Relaxed point defects in Zr3Ni2Si3 (Cmcm)

Each is one defect in a periodic cell, named by the atoms that it adds and removes. Nearby atoms may have rearranged, and its site needn't be the most stable one. Unless it was free, the lattice is the bulk crystal's, which may come from another functional.

One Zr vacancy (Ni20Si30Zr29, net moment 1.1 μB), relaxed in r2SCAN:
79
Lattice="0 -9.9288 0 -9.6362 4.9644 0 0 0 -13.0088" pbc="T T T"
Si -1.914 -3.889 -12.468
Si -5.758 -3.849 -12.477
Si -7.722 1.075 -12.468
Si -3.879 1.115 -12.477
Si 0 -8.777 -12.402
Ni -1.956 -7.776 -11.889
Ni -7.681 -2.811 -11.889
Ni -3.822 -2.787 -11.874
Ni 0 -2.803 -11.897
Ni -5.815 2.178 -11.874
Zr 0 -5.781 -11.492
Zr -7.72 -5.683 -11.486
Zr -3.834 -5.729 -11.478
Zr -5.803 -0.764 -11.478
Zr -1.916 -0.719 -11.486
Si -1.895 -6.7 -9.757
Si -5.793 -6.551 -9.757
Zr -1.947 -3.664 -9.757
Zr -5.703 -3.637 -9.757
Si -7.741 -1.736 -9.757
Si 0 -1.739 -9.757
Si -3.843 -1.587 -9.757
Zr -7.689 1.3 -9.757
Zr -3.933 1.328 -9.757
Zr 0 -5.781 -8.022
Zr -7.72 -5.683 -8.027
Zr -3.834 -5.729 -8.035
Zr -5.803 -0.764 -8.035
Zr -1.916 -0.719 -8.027
Ni -1.956 -7.776 -7.625
Ni -7.681 -2.811 -7.625
Ni -3.822 -2.787 -7.639
Ni 0 -2.803 -7.616
Ni -5.815 2.178 -7.639
Si 0 -8.777 -7.111
Si -1.914 -3.889 -7.045
Si -5.758 -3.849 -7.036
Si -7.722 1.075 -7.045
Si -3.879 1.115 -7.036
Si -5.777 -6.072 -5.979
Si -1.934 -6.09 -5.967
Si -7.702 -1.126 -5.967
Si -3.859 -1.108 -5.979
Si 0 -1.073 -5.996
Ni -3.862 -7.137 -5.363
Ni 0 -7.142 -5.375
Ni -5.774 -2.173 -5.363
Ni -1.914 -2.166 -5.429
Ni -7.722 2.799 -5.429
Zr -7.708 -4.212 -4.989
Zr -3.846 -4.224 -4.986
Zr 0 -4.232 -4.988
Zr -5.79 0.74 -4.986
Zr -1.928 0.752 -4.989
Si 0 -8.305 -3.252
Zr -5.786 -6.29 -3.252
Zr -1.927 -6.293 -3.252
Si -5.776 -3.346 -3.252
Si -1.923 -3.338 -3.252
Zr -7.709 -1.328 -3.252
Zr -3.85 -1.326 -3.252
Zr 0 -1.325 -3.252
Si -7.713 1.626 -3.252
Si -3.86 1.618 -3.252
Zr -7.708 -4.212 -1.515
Zr -3.846 -4.224 -1.519
Zr 0 -4.232 -1.517
Zr -5.79 0.74 -1.519
Zr -1.928 0.752 -1.515
Ni -3.862 -7.137 -1.142
Ni 0 -7.142 -1.129
Ni -5.774 -2.173 -1.142
Ni -1.914 -2.166 -1.075
Ni -7.722 2.799 -1.075
Si -5.777 -6.072 -0.525
Si -1.934 -6.09 -0.538
Si -7.702 -1.126 -0.538
Si -3.859 -1.108 -0.525
Si 0 -1.073 -0.508

One Ni vacancy (Ni19Si30Zr30), relaxed in r2SCAN:
79
Lattice="0 -9.9288 0 -9.6362 4.9644 0 0 0 -13.0088" pbc="T T T"
Si 0 -8.841 -12.49
Si -5.773 -3.864 -12.469
Si -1.839 -3.826 -12.473
Si -7.797 1.139 -12.473
Si -3.863 1.101 -12.469
Ni -1.925 -7.772 -11.888
Ni -7.712 -2.807 -11.888
Ni -3.816 -2.81 -11.883
Ni -5.82 2.154 -11.883
Zr -7.736 -5.748 -11.496
Zr -3.861 -5.724 -11.495
Zr 0 -5.686 -11.5
Zr -5.775 -0.76 -11.495
Zr -1.9 -0.784 -11.496
Zr 0 -8.602 -9.759
Si -1.929 -6.591 -9.763
Zr -5.781 -3.642 -9.756
Si -7.707 -1.627 -9.763
Zr -3.855 1.322 -9.756
Si -5.786 -6.584 -9.75
Zr -1.925 -3.629 -9.739
Si -3.851 -1.619 -9.75
Si 0 -1.596 -9.695
Zr -7.711 1.335 -9.739
Zr -7.7 -5.693 -8.004
Zr -3.854 -5.707 -8.03
Zr 0 -5.707 -8.027
Zr -5.782 -0.743 -8.03
Zr -1.936 -0.729 -8.004
Ni -1.931 -7.762 -7.648
Ni -7.705 -2.798 -7.648
Ni -3.849 -2.795 -7.62
Ni 0 -2.786 -7.577
Ni -5.787 2.17 -7.62
Si 0 -8.797 -7.028
Si -1.929 -3.863 -7.029
Si -5.778 -3.846 -7.032
Si -7.707 1.101 -7.029
Si -3.858 1.119 -7.032
Si -5.783 -6.067 -5.969
Si -1.928 -6.084 -5.973
Si -7.708 -1.12 -5.973
Si -3.854 -1.103 -5.969
Si 0 -1.084 -5.961
Ni -3.861 -7.13 -5.369
Ni 0 -7.131 -5.352
Ni -5.775 -2.166 -5.369
Ni -1.921 -2.167 -5.392
Ni -7.715 2.798 -5.392
Zr -7.704 -4.21 -4.979
Zr -3.855 -4.224 -4.981
Zr 0 -4.229 -4.973
Zr -5.781 0.74 -4.981
Zr -1.932 0.755 -4.979
Zr -5.774 -6.291 -3.251
Si -1.933 -3.331 -3.256
Zr -3.862 -1.326 -3.251
Si -7.704 1.634 -3.256
Si 0 -8.307 -3.244
Zr -1.926 -6.288 -3.245
Si -5.777 -3.345 -3.244
Zr -7.71 -1.324 -3.245
Zr 0 -1.328 -3.248
Si -3.86 1.619 -3.244
Zr -7.707 -4.225 -1.523
Zr -3.843 -4.221 -1.507
Zr 0 -4.225 -1.529
Zr -5.793 0.743 -1.507
Zr -1.929 0.74 -1.523
Ni -3.85 -7.141 -1.122
Ni 0 -7.128 -1.127
Ni -5.787 -2.177 -1.122
Ni -1.929 -2.172 -1.124
Ni -7.707 2.793 -1.124
Si -5.78 -6.081 -0.535
Si -1.928 -6.072 -0.525
Si 0 -1.151 -0.534
Si -7.708 -1.108 -0.525
Si -3.857 -1.116 -0.535

One Si vacancy (Ni20Si29Zr30), relaxed in r2SCAN:
79
Lattice="0 -9.9288 0 -9.6362 4.9644 0 0 0 -13.0088" pbc="T T T"
Si -5.836 -3.856 -12.471
Si -1.944 -3.836 -12.483
Si -7.692 1.128 -12.483
Si -3.8 1.109 -12.471
Ni -1.81 -7.788 -11.906
Ni -7.826 -2.824 -11.906
Ni -3.896 -2.809 -11.873
Ni -5.74 2.155 -11.873
Ni 0 -2.821 -11.838
Zr -7.67 -5.771 -11.492
Zr -3.848 -5.714 -11.499
Zr 0 -5.678 -11.506
Zr -5.788 -0.75 -11.499
Zr -1.966 -0.806 -11.492
Zr 0 -8.613 -9.877
Si -1.909 -6.58 -9.764
Zr -5.807 -3.641 -9.762
Zr -1.934 -3.638 -9.751
Si -7.727 -1.616 -9.764
Si 0 -1.617 -9.775
Zr -7.702 1.327 -9.751
Zr -3.829 1.323 -9.762
Si -5.762 -6.596 -9.748
Si -3.875 -1.632 -9.748
Zr -7.707 -5.71 -8.037
Zr -3.847 -5.707 -8.025
Zr 0 -5.708 -8.021
Zr -5.79 -0.743 -8.025
Zr -1.929 -0.745 -8.037
Ni -1.914 -7.759 -7.649
Ni -7.722 -2.795 -7.649
Ni -3.859 -2.796 -7.632
Ni 0 -2.792 -7.634
Ni -5.777 2.168 -7.632
Si 0 -8.823 -7.081
Si -5.79 -3.848 -7.039
Si -1.929 -3.847 -7.03
Si -7.707 1.117 -7.03
Si -3.846 1.116 -7.039
Si -5.784 -6.074 -5.976
Si -1.929 -6.077 -5.974
Si -7.707 -1.113 -5.974
Si -3.852 -1.109 -5.976
Si 0 -1.101 -5.979
Ni -3.855 -7.131 -5.368
Ni 0 -7.137 -5.393
Ni -5.781 -2.167 -5.368
Ni -1.92 -2.162 -5.37
Ni -7.716 2.802 -5.37
Zr -7.712 -4.215 -4.985
Zr -3.863 -4.22 -4.983
Zr 0 -4.218 -4.978
Zr -5.773 0.744 -4.983
Zr -1.924 0.75 -4.985
Zr -5.791 -6.287 -3.253
Si -1.934 -3.345 -3.26
Zr -3.845 -1.322 -3.253
Si -7.703 1.619 -3.26
Si 0 -8.303 -3.235
Zr -1.921 -6.288 -3.248
Si -5.795 -3.34 -3.237
Zr -7.715 -1.323 -3.248
Zr 0 -1.312 -3.237
Si -3.842 1.624 -3.237
Zr -7.748 -4.191 -1.461
Zr -3.864 -4.22 -1.52
Zr 0 -4.191 -1.515
Zr -5.772 0.744 -1.52
Zr -1.889 0.774 -1.461
Ni -1.936 -2.167 -1.165
Ni -7.7 2.798 -1.165
Ni -3.859 -7.132 -1.121
Ni 0 -7.138 -1.081
Ni -5.778 -2.168 -1.121
Si -5.785 -6.082 -0.536
Si -1.918 -6.084 -0.529
Si 0 -1.156 -0.496
Si -7.718 -1.119 -0.529
Si -3.852 -1.118 -0.536
